Relaxed structures: Fm-3m Al(100) on P63/mmc ScTe(10-10)

15 cells of Al(100) on 2 of ScTe(10-10), with [011] along [1-210]; the film is strained by −2.3% and −2.5% in the plane and +2.8% along its normal. The learned potential PET-MAD placed the film on the substrate, for up to three pairs of terminations. DFT then relaxed up to 6 Å on each side of the interface, with the rest of the substrate held and the rest of the film rigid, and the same atoms of each slab alone.

The interface (Al90Sc32Te32), relaxed in r2SCAN+rVV10:
154
Lattice="8.2443 0 0 0 13.7181 0 0 0 40.32" pbc="T T F"
Te 2.059 10.29 6.613
Te 6.181 10.29 6.613
Sc 4.118 8.648 7.964
Sc 8.24 8.648 7.964
Sc 4.118 11.931 7.974
Sc 8.24 11.931 7.974
Te 2.059 0.195 8.617
Te 6.181 0.195 8.617
Te 2.058 6.666 8.62
Te 6.18 6.666 8.62
Sc 4.118 1.539 10.163
Sc 8.24 1.539 10.163
Sc 4.119 5.322 10.163
Sc 8.241 5.322 10.163
Te 4.12 10.285 10.235
Te 8.242 10.285 10.235
Te 2.057 3.429 11.104
Te 6.179 3.429 11.104
Sc 2.06 8.367 11.107
Sc 6.182 8.367 11.107
Sc 2.06 12.211 11.1
Sc 6.182 12.211 11.1
Te 4.121 6.882 12.438
Te 8.243 6.882 12.438
Te 4.12 13.696 12.436
Te 8.242 13.696 12.436
Sc 2.061 1.636 13.549
Sc 6.183 1.636 13.549
Sc 2.061 5.223 13.549
Sc 6.183 5.223 13.549
Te 2.061 10.289 13.549
Te 6.183 10.289 13.549
Te 0 3.429 14.739
Te 4.122 3.429 14.739
Sc 0 8.495 14.739
Sc 4.122 8.495 14.739
Sc 0 12.082 14.739
Sc 4.122 12.082 14.739
Te 2.061 0.031 15.917
Te 6.186 0.03 15.918
Te 2.061 6.828 15.918
Te 6.186 6.826 15.92
Sc 0 1.665 17.15
Te 0.005 10.291 17.111
Te 4.124 10.292 17.064
Sc 4.125 1.651 17.16
Sc 0.004 5.191 17.151
Sc 4.122 5.205 17.162
Te 2.076 3.424 18.242
Sc 2.134 8.495 18.18
Sc 6.12 8.5 18.179
Sc 2.132 12.089 18.183
Sc 6.121 12.084 18.183
Te 6.173 3.426 18.261
Te 0.004 7.116 19.518
Te 0.003 13.472 19.524
Te 4.13 6.989 19.635
Te 4.129 13.596 19.639
Te 0.024 3.448 21.149
Sc 1.917 1.206 21.186
Sc 6.344 1.242 21.166
Sc 1.917 5.688 21.197
Sc 6.346 5.655 21.179
Te 4.11 3.443 21.409
Al 0.057 7.517 23.168
Al 0.057 13.096 23.164
Al 2.782 7.541 23.374
Al 5.577 7.541 23.375
Al 0.074 10.307 23.351
Al 2.826 10.309 23.358
Al 5.563 10.309 23.355
Al 2.781 13.076 23.371
Al 5.577 13.077 23.371
Al 0.069 2.014 23.564
Al 0.069 4.881 23.568
Al 2.784 2.043 23.74
Al 2.784 4.856 23.746
Al 5.598 2.048 23.755
Al 5.597 4.852 23.762
Al 1.438 8.936 25.441
Al 4.192 8.944 25.427
Al 6.945 8.937 25.435
Al 1.438 11.681 25.439
Al 4.192 11.675 25.426
Al 6.945 11.681 25.434
Al 4.191 0.645 25.569
Al 1.422 0.659 25.601
Al 6.962 0.656 25.597
Al 1.42 3.449 25.598
Al 4.189 3.449 25.628
Al 6.971 3.448 25.603
Al 1.421 6.24 25.603
Al 6.962 6.243 25.599
Al 4.19 6.256 25.574
Al 0.07 7.595 27.547
Al 0.068 10.309 27.515
Al 2.816 10.309 27.501
Al 5.567 10.309 27.499
Al 0.07 13.023 27.546
Al 2.817 13.03 27.55
Al 5.568 13.031 27.549
Al 0.07 2.063 27.589
Al 2.814 2.059 27.569
Al 5.57 2.059 27.568
Al 0.07 4.836 27.59
Al 2.814 4.84 27.569
Al 5.57 4.839 27.568
Al 2.817 7.588 27.551
Al 5.568 7.587 27.55
Al 1.444 0.706 29.553
Al 4.192 0.706 29.553
Al 6.94 0.706 29.553
Al 1.444 3.45 29.553
Al 4.192 3.45 29.553
Al 6.94 3.45 29.553
Al 1.444 6.194 29.553
Al 4.192 6.194 29.553
Al 6.94 6.194 29.553
Al 1.444 8.937 29.553
Al 4.192 8.937 29.553
Al 6.94 8.937 29.553
Al 1.444 11.681 29.553
Al 4.192 11.681 29.553
Al 6.94 11.681 29.553
Al 0.068 2.077 31.609
Al 2.816 2.077 31.609
Al 5.564 2.077 31.609
Al 0.068 4.82 31.609
Al 2.816 4.82 31.609
Al 5.564 4.82 31.609
Al 0.068 7.564 31.609
Al 2.816 7.564 31.609
Al 5.564 7.564 31.609
Al 0.068 10.308 31.609
Al 2.816 10.308 31.609
Al 5.564 10.308 31.609
Al 0.068 13.051 31.609
Al 2.816 13.051 31.609
Al 5.564 13.051 31.609
Al 1.443 0.704 33.674
Al 4.191 0.704 33.674
Al 6.939 0.704 33.674
Al 1.443 3.447 33.674
Al 4.191 3.447 33.674
Al 6.939 3.447 33.674
Al 1.443 6.191 33.674
Al 4.191 6.191 33.674
Al 6.939 6.191 33.674
Al 1.443 8.934 33.674
Al 4.191 8.934 33.674
Al 6.939 8.934 33.674
Al 1.443 11.678 33.674
Al 4.191 11.678 33.674
Al 6.939 11.678 33.674

The strained slab of Fm-3m Al(100) alone (Al90), relaxed in r2SCAN+rVV10:
90
Lattice="8.2443 0 0 0 13.7181 0 0 0 24" pbc="T T F"
Al 0.079 2.081 6.959
Al 2.827 2.081 6.959
Al 5.575 2.081 6.959
Al 0.079 4.825 6.959
Al 2.827 4.825 6.959
Al 5.575 4.825 6.959
Al 0.079 7.568 6.959
Al 2.827 7.568 6.959
Al 5.575 7.568 6.959
Al 0.079 10.312 6.959
Al 2.827 10.312 6.959
Al 5.575 10.312 6.959
Al 0.079 13.056 6.959
Al 2.827 13.056 6.959
Al 5.575 13.056 6.959
Al 1.453 0.709 9.016
Al 4.201 0.709 9.016
Al 6.949 0.709 9.016
Al 1.453 3.453 9.016
Al 4.201 3.453 9.016
Al 6.949 3.453 9.016
Al 1.453 6.196 9.016
Al 4.201 6.196 9.016
Al 6.949 6.196 9.016
Al 1.453 8.94 9.016
Al 4.201 8.94 9.016
Al 6.949 8.94 9.016
Al 1.453 11.684 9.016
Al 4.201 11.684 9.016
Al 6.949 11.684 9.016
Al 0.079 2.081 11.02
Al 2.827 2.081 11.02
Al 5.575 2.081 11.02
Al 0.079 4.825 11.02
Al 2.827 4.825 11.02
Al 5.575 4.825 11.02
Al 0.079 7.568 11.02
Al 2.827 7.568 11.02
Al 5.575 7.568 11.02
Al 0.079 10.312 11.02
Al 2.827 10.312 11.02
Al 5.575 10.312 11.02
Al 0.079 13.056 11.02
Al 2.827 13.056 11.02
Al 5.575 13.056 11.02
Al 1.453 0.709 13.024
Al 4.201 0.709 13.024
Al 6.949 0.709 13.024
Al 1.453 3.453 13.024
Al 4.201 3.453 13.024
Al 6.949 3.453 13.024
Al 1.453 6.197 13.024
Al 4.201 6.197 13.024
Al 6.949 6.197 13.024
Al 1.453 8.94 13.024
Al 4.201 8.94 13.024
Al 6.949 8.94 13.024
Al 1.453 11.684 13.024
Al 4.201 11.684 13.024
Al 6.949 11.684 13.024
Al 0.077 2.08 15.08
Al 2.825 2.08 15.08
Al 5.573 2.08 15.08
Al 0.077 4.823 15.08
Al 2.825 4.823 15.08
Al 5.573 4.823 15.08
Al 0.077 7.567 15.08
Al 2.825 7.567 15.08
Al 5.573 7.567 15.08
Al 0.077 10.311 15.08
Al 2.825 10.311 15.08
Al 5.573 10.311 15.08
Al 0.077 13.054 15.08
Al 2.825 13.054 15.08
Al 5.573 13.054 15.08
Al 1.452 0.707 17.145
Al 4.2 0.707 17.145
Al 6.948 0.707 17.145
Al 1.452 3.45 17.145
Al 4.2 3.45 17.145
Al 6.948 3.45 17.145
Al 1.452 6.194 17.145
Al 4.2 6.194 17.145
Al 6.948 6.194 17.145
Al 1.452 8.938 17.145
Al 4.2 8.938 17.145
Al 6.948 8.938 17.145
Al 1.452 11.681 17.145
Al 4.2 11.681 17.145
Al 6.948 11.681 17.145
